Relaxed structures from a DFT study of SiH2Cl2 adsorbed on Mo(110)

They can include metastable forms and reference structures, such as a clean host or a free molecule. Learned potentials proposed many of the starting structures, and made any amorphous part.

A slab (Cl2H2Mo64Si), relaxed in rev-vdW-DF2 with the first 32 atoms held:
69
Lattice="10.9074 0 0 -3.6358 10.2836 0 0 0 22.5" pbc="T T F"
Mo 0 0 6
Mo 2.727 0 6
Mo 5.454 0 6
Mo 8.181 0 6
Mo -0.909 2.571 6
Mo 1.818 2.571 6
Mo 4.545 2.571 6
Mo 7.272 2.571 6
Mo -1.818 5.142 6
Mo 0.909 5.142 6
Mo 3.636 5.142 6
Mo 6.363 5.142 6
Mo -2.727 7.713 6
Mo 0 7.713 6
Mo 2.727 7.713 6
Mo 5.454 7.713 6
Mo 0.909 1.285 8.226
Mo 3.636 1.285 8.226
Mo 6.363 1.285 8.226
Mo 9.089 1.285 8.226
Mo 0 3.856 8.226
Mo 2.727 3.856 8.226
Mo 5.454 3.856 8.226
Mo 8.181 3.856 8.226
Mo -0.909 6.427 8.226
Mo 1.818 6.427 8.226
Mo 4.545 6.427 8.226
Mo 7.272 6.427 8.226
Mo -1.818 8.998 8.226
Mo 0.909 8.998 8.226
Mo 3.636 8.998 8.226
Mo 6.363 8.998 8.226
Mo 2.718 0.006 10.438
Mo 4.564 2.588 10.446
Mo 8.171 7.689 10.446
Mo 5.448 0.003 10.469
Mo 8.179 0.001 10.458
Mo -0.9 2.564 10.462
Mo 1.829 2.566 10.475
Mo 7.276 2.568 10.459
Mo -1.814 5.139 10.459
Mo 0.907 5.143 10.459
Mo 3.632 5.143 10.473
Mo 6.364 5.141 10.474
Mo -0.004 7.718 10.469
Mo 2.722 7.716 10.466
Mo 5.451 7.716 10.473
Mo -3.628 10.274 10.474
Mo 3.665 1.291 12.647
Mo 6.388 1.273 12.607
Mo 9.058 1.286 12.599
Mo -0.011 3.886 12.599
Mo 2.723 3.885 12.592
Mo 5.462 3.855 12.595
Mo 8.185 3.854 12.597
Mo -0.888 6.408 12.607
Mo 1.819 6.438 12.611
Mo 4.545 6.427 12.603
Mo 7.275 6.42 12.595
Mo -1.813 8.969 12.646
Mo 0.933 8.982 12.63
Mo 3.626 8.994 12.611
Mo 6.334 8.992 12.592
Mo 0.847 1.33 12.66
H 3.501 1.571 14.442
H -2.129 9.032 14.442
Si 2.617 0.079 14.56
Cl 0.825 1.345 15.234
Cl -0.254 9.822 16.412

A slab (Cl2H2Mo64Si), relaxed in rev-vdW-DF2 with the first 32 atoms held:
69
Lattice="10.9074 0 0 -3.6358 10.2836 0 0 0 22.5" pbc="T T F"
Mo 0 0 6
Mo 2.727 0 6
Mo 5.454 0 6
Mo 8.181 0 6
Mo -0.909 2.571 6
Mo 1.818 2.571 6
Mo 4.545 2.571 6
Mo 7.272 2.571 6
Mo -1.818 5.142 6
Mo 0.909 5.142 6
Mo 3.636 5.142 6
Mo 6.363 5.142 6
Mo -2.727 7.713 6
Mo 0 7.713 6
Mo 2.727 7.713 6
Mo 5.454 7.713 6
Mo 0.909 1.285 8.226
Mo 3.636 1.285 8.226
Mo 6.363 1.285 8.226
Mo 9.089 1.285 8.226
Mo 0 3.856 8.226
Mo 2.727 3.856 8.226
Mo 5.454 3.856 8.226
Mo 8.181 3.856 8.226
Mo -0.909 6.427 8.226
Mo 1.818 6.427 8.226
Mo 4.545 6.427 8.226
Mo 7.272 6.427 8.226
Mo -1.818 8.998 8.226
Mo 0.909 8.998 8.226
Mo 3.636 8.998 8.226
Mo 6.363 8.998 8.226
Mo 1.809 2.577 10.438
Mo 3.655 5.158 10.446
Mo 7.262 10.26 10.446
Mo 2.722 0.005 10.47
Mo 5.448 0.004 10.466
Mo 8.178 0.003 10.473
Mo -0.901 2.562 10.475
Mo 4.538 2.573 10.469
Mo 7.27 2.572 10.459
Mo -1.809 5.135 10.462
Mo 0.92 5.137 10.475
Mo 6.367 5.139 10.459
Mo -2.723 7.71 10.459
Mo -0.002 7.713 10.459
Mo 2.723 7.714 10.473
Mo 5.455 7.711 10.474
Mo 0.915 1.257 12.647
Mo 3.66 1.268 12.63
Mo 6.353 1.282 12.61
Mo 9.062 1.279 12.592
Mo 5.478 3.844 12.606
Mo 2.755 3.861 12.647
Mo 8.149 3.857 12.599
Mo 4.553 6.426 12.594
Mo 7.275 6.425 12.597
Mo -0.92 6.456 12.6
Mo 1.814 6.455 12.592
Mo -1.798 8.979 12.606
Mo 0.909 9.009 12.61
Mo 3.636 8.998 12.603
Mo 6.367 8.991 12.594
Mo -0.065 3.901 12.661
H 0.609 1.316 14.445
H 2.589 4.134 14.443
Si 1.706 2.651 14.561
Cl -0.087 3.913 15.235
Cl 2.472 2.113 16.413

A slab (Cl2H2Mo64Si), relaxed in rev-vdW-DF2 with the first 32 atoms held:
69
Lattice="10.9074 0 0 -3.6358 10.2836 0 0 0 22.5" pbc="T T F"
Mo 0 0 6
Mo 2.727 0 6
Mo 5.454 0 6
Mo 8.181 0 6
Mo -0.909 2.571 6
Mo 1.818 2.571 6
Mo 4.545 2.571 6
Mo 7.272 2.571 6
Mo -1.818 5.142 6
Mo 0.909 5.142 6
Mo 3.636 5.142 6
Mo 6.363 5.142 6
Mo -2.727 7.713 6
Mo 0 7.713 6
Mo 2.727 7.713 6
Mo 5.454 7.713 6
Mo 0.909 1.285 8.226
Mo 3.636 1.285 8.226
Mo 6.363 1.285 8.226
Mo 9.089 1.285 8.226
Mo 0 3.856 8.226
Mo 2.727 3.856 8.226
Mo 5.454 3.856 8.226
Mo 8.181 3.856 8.226
Mo -0.909 6.427 8.226
Mo 1.818 6.427 8.226
Mo 4.545 6.427 8.226
Mo 7.272 6.427 8.226
Mo -1.818 8.998 8.226
Mo 0.909 8.998 8.226
Mo 3.636 8.998 8.226
Mo 6.363 8.998 8.226
Mo 0.931 5.157 10.441
Mo 10.897 0.008 10.472
Mo 1.814 2.576 10.467
Mo 4.548 2.573 10.459
Mo 7.274 2.553 10.459
Mo 9.981 2.576 10.473
Mo -1.799 5.149 10.46
Mo 3.647 5.142 10.455
Mo 6.366 5.139 10.456
Mo -2.728 7.714 10.46
Mo -0.003 7.714 10.466
Mo 2.731 7.717 10.47
Mo 5.457 7.714 10.461
Mo -0.911 10.282 10.46
Mo 1.817 10.282 10.468
Mo 4.542 10.273 10.458
Mo 0.952 1.258 12.613
Mo 3.658 1.26 12.598
Mo 6.362 1.265 12.588
Mo 2.766 3.844 12.621
Mo 5.42 3.854 12.618
Mo 8.091 3.894 12.626
Mo -0.911 6.434 12.61
Mo 1.801 6.431 12.592
Mo 4.545 6.41 12.593
Mo 7.253 6.462 12.605
Mo -1.815 9.001 12.608
Mo 0.909 8.989 12.611
Mo 3.627 8.981 12.6
Mo 6.37 8.985 12.598
Mo 9.083 1.264 12.676
Mo 0.026 3.867 12.651
H 1.304 2.99 13.74
H 7.923 3.836 14.483
Si 9.566 3.622 14.683
Cl 9.345 1.447 15.231
Cl -1.236 4.487 16.57
